Tetragonal CsAu2PO4 from first principles

CsAu2PO4 was modelled from KAg2PO4 (I-42m; itself a constructed crystal) by replacing Ag by Au, then replacing K by Cs.

The geometry is from r2SCAN (VASP, 520 eV cutoff) under symmetry constraints. Single-point runs followed with the hybrid HSE06 (VASP). Values from PBEsol (VASP) and the machine-learned potential SevenNet-0 follow a separate relaxation.

Computing times, on virtual CPUs of a shared Intel Xeon server
Method | k-points | One run
r2SCAN (VASP) | 9×9×9 | 7 min on 1 CPU
PBEsol (VASP) | 9×9×9 | 2.1 min on 1 CPU
HSE06 (VASP) | 8×8×8 | 42 min on 16 CPUs
SevenNet-0 | n/a | under 1 s on 1 CPU
One run is the wall time to compute the 8-atom cell from scratch, at fixed geometry with those k-points, plus any analysis of its bands, orbitals and charges, which differs between methods. HSE06 (VASP) takes its exact exchange from every second k-point along each axis.

A machine-learned potential finds that this structure, once disturbed, distorts and gains at least 222 meV per atom. The formation energy's elemental references include orthorhombic P. Optical values are for the mean permittivity over polarisations, from direct transitions, broadened by 0.1 eV or more, and lack excitons, local fields and phonons. They have a k-mesh of their own (14×14×14), which can leave them a few per cent off. The onset of absorption is not the band gap. In tests on known crystals, it was typically 23% too low in PBEsol and 8% too low in r2SCAN. In tests on transparent crystals, the index at 589 nm was typically 11% too high in PBEsol and 6% too high in r2SCAN. In tests on known crystals, the index and extinction at 193 nm were typically 0.1 off, and at times 0.6. A method whose gap is too narrow can find absorption in a crystal that is really transparent at that wavelength. The density of states is a broadened average over interpolated bands, and can be 20% or more from the value at the Fermi level itself.

Tetragonal, I-42m (No. 121), with a = 5.862 Å, c = 7.433 Å
O 8i (0.154, 0.154, 0.380)
P 2b (0, 0, 1/2)
Cs 2a (0, 0, 0)
Au 4d (0, 1/2, 1/4)

At 0 K, SevenNet-0 finds it unstable, with imaginary vibration at the zone centre (down to 82i cm⁻¹).

Property | Method and value
Band gap (eV) | r2SCAN gives 0.08, HSE06 gives 1.20, PBEsol gives 0.00
Formation energy (eV/atom) | r2SCAN gives −1.258, PBEsol gives −1.132, SevenNet-0 gives −1.170
Volume per atom (Å³) | r2SCAN gives 15.97, PBEsol gives 15.50, SevenNet-0 gives 16.73
Onset of strong absorption (10 per μm), in eV | r2SCAN gives 2.61
Reflectance at 589 nm (%) | r2SCAN gives 15.7, PBEsol gives 18.8
Refractive index at 589 nm | r2SCAN gives 2.29, PBEsol gives 2.47
Extinction coefficient at 193 nm | r2SCAN gives 0.79, PBEsol gives 0.92
Density of states at E_F (states/eV per atom) | PBEsol gives 0.12